Relaxed surfaces of SrCoO3 (Pm-3m)

Miller indices refer to the conventional cell with roughly a = 3.8 Å. A slab's termination, or an adsorbate's site, needn't be the most stable one. Unless it was free, the lattice is the bulk crystal's, which may come from another functional.

A (211) slab (5 Co, 15 O and 5 Sr atoms, net moment 12.2 μB), relaxed in RPBE with the first 13 atoms held:
25
Lattice="5.4797 0 0 0 6.7112 0 0 0 23.3092" pbc="T T F"
O 0 0 10.073
Sr 2.74 0 10.073
Co 2.74 3.356 10.073
O 1.37 2.237 10.864
O 4.11 2.237 10.864
Co 0 1.119 11.655
Sr 0 4.474 11.655
O 2.74 4.474 11.655
O 1.37 0 12.446
O 4.11 0 12.446
O 0 2.237 13.236
Sr 2.74 2.237 13.236
Co 2.74 5.593 13.236
O 0.016 6.614 7.381
Sr 0.002 2.218 8.586
O 2.74 2.2 8.676
Co 5.479 5.532 8.669
O 1.363 4.469 9.174
O 4.107 4.477 9.166
O 1.363 4.479 14.135
O 4.107 4.472 14.143
O 2.74 0.037 14.633
Co 5.479 3.417 14.64
Sr 0.002 0.02 14.724
O 0.016 2.335 15.928

A (211) slab (5 Co, 15 O and 5 Sr atoms, net moment 12 μB), relaxed in RPBE with the first 14 atoms held:
25
Lattice="5.4797 0 0 0 6.7112 0 0 0 23.3092" pbc="T T F"
O 0.016 6.614 6.131
Sr 0.002 2.218 7.336
O 2.74 2.2 7.426
Co 5.479 5.532 7.419
O 1.363 4.469 7.924
O 4.107 4.477 7.916
O 0 0 8.823
Sr 2.74 0 8.823
Co 2.74 3.356 8.823
O 1.37 2.237 9.614
O 4.11 2.237 9.614
Co 0 1.119 10.405
Sr 0 4.474 10.405
O 2.74 4.474 10.405
O 1.405 6.696 11.107
O 4.177 6.633 11.182
Sr 2.733 2.21 11.859
O 0.008 2.159 12.089
Co 2.728 5.644 12.079
O 1.323 4.536 12.875
O 4.061 4.474 12.937
O 2.728 0.129 13.406
Co 5.46 3.448 13.411
Sr 5.469 0.064 13.513
O 0.012 2.417 14.731

A (211) slab with O added as an adsorbate (5 Co, 16 O and 5 Sr atoms, net moment 13.2 μB), relaxed in RPBE with the first 14 atoms held:
26
Lattice="5.4797 0 0 0 6.7112 0 0 0 23.3092" pbc="T T F"
O 0.016 6.614 6.131
Sr 0.002 2.218 7.336
O 2.74 2.2 7.426
Co 5.479 5.532 7.419
O 1.363 4.469 7.924
O 4.107 4.477 7.916
O 0 0 8.823
Sr 2.74 0 8.823
Co 2.74 3.356 8.823
O 1.37 2.237 9.614
O 4.11 2.237 9.614
Co 0 1.119 10.405
Sr 0 4.474 10.405
O 2.74 4.474 10.405
O 1.399 6.68 11.091
O 4.172 6.614 11.158
Sr 2.73 2.211 11.894
Co 2.724 5.621 12.026
O 0.004 2.081 12.069
O 1.296 4.488 12.801
O 4.07 4.386 12.886
O 2.739 0.042 13.379
Co 5.471 3.446 13.444
Sr 5.467 0.02 13.491
O 4.856 2.287 14.829
O 0.795 2.387 14.775

A (211) slab with O added as an adsorbate (5 Co, 16 O and 5 Sr atoms, net moment 12.4 μB), relaxed in RPBE with the first 14 atoms held:
26
Lattice="5.4797 0 0 0 6.7112 0 0 0 23.3092" pbc="T T F"
O 0.016 6.614 6.131
Sr 0.002 2.218 7.336
O 2.74 2.2 7.426
Co 5.479 5.532 7.419
O 1.363 4.469 7.924
O 4.107 4.477 7.916
O 0 0 8.823
Sr 2.74 0 8.823
Co 2.74 3.356 8.823
O 1.37 2.237 9.614
O 4.11 2.237 9.614
Co 0 1.119 10.405
Sr 0 4.474 10.405
O 2.74 4.474 10.405
O 4.182 6.635 11.225
O 1.453 0.119 11.274
Sr 2.724 2.316 11.848
Co 2.759 5.618 12.042
O 5.307 2.195 12.105
O 1.321 4.591 12.786
O 4.052 4.509 12.974
Co 5.467 3.486 13.406
O 2.714 0.198 13.532
Sr 0.05 0.104 13.599
O 0.431 2.485 14.666
O 3.215 6.606 14.761

A (211) slab (5 Co, 15 O and 5 Sr atoms, net moment 12.3 μB), relaxed in RPBE with the first 14 atoms held:
25
Lattice="5.4797 0 0 0 6.7112 0 0 0 23.3092" pbc="T T F"
O 0.016 6.614 6.131
Sr 0.002 2.218 7.336
O 2.74 2.2 7.426
Co 5.479 5.532 7.419
O 1.363 4.469 7.924
O 4.107 4.477 7.916
O 0 0 8.823
Sr 2.74 0 8.823
Co 2.74 3.356 8.823
O 1.37 2.237 9.614
O 4.11 2.237 9.614
Co 0 1.119 10.405
Sr 0 4.474 10.405
O 2.74 4.474 10.405
O 1.338 6.623 11.14
O 4.114 6.702 11.164
Sr 2.751 2.219 11.868
O 0.097 2.161 12.09
Co 2.734 5.647 12.077
O 4.141 4.525 12.845
O 1.4 4.484 12.965
O 2.719 0.126 13.41
Co 0.005 3.444 13.412
Sr 5.466 0.059 13.505
O 5.287 2.411 14.718

A (211) slab with Cl added as an adsorbate (1 Cl, 5 Co, 15 O and 5 Sr atoms, net moment 13.3 μB), relaxed in RPBE with the first 14 atoms held:
26
Lattice="5.4797 0 0 0 6.7112 0 0 0 23.3092" pbc="T T F"
O 0.016 6.614 6.131
Sr 0.002 2.218 7.336
O 2.74 2.2 7.426
Co 5.479 5.532 7.419
O 1.363 4.469 7.924
O 4.107 4.477 7.916
O 0 0 8.823
Sr 2.74 0 8.823
Co 2.74 3.356 8.823
O 1.37 2.237 9.614
O 4.11 2.237 9.614
Co 0 1.119 10.405
Sr 0 4.474 10.405
O 2.74 4.474 10.405
O 1.517 0.053 11.089
O 4.25 6.598 11.116
Sr 2.703 2.251 11.978
Co 2.778 5.604 12.027
O 5.365 2.123 12.077
O 1.305 4.564 12.63
O 4.112 4.316 12.758
O 2.857 6.699 13.373
Co 0.066 3.491 13.546
Sr 0.099 6.71 13.569
O 0.98 2.307 14.322
Cl 5.201 4.594 15.531
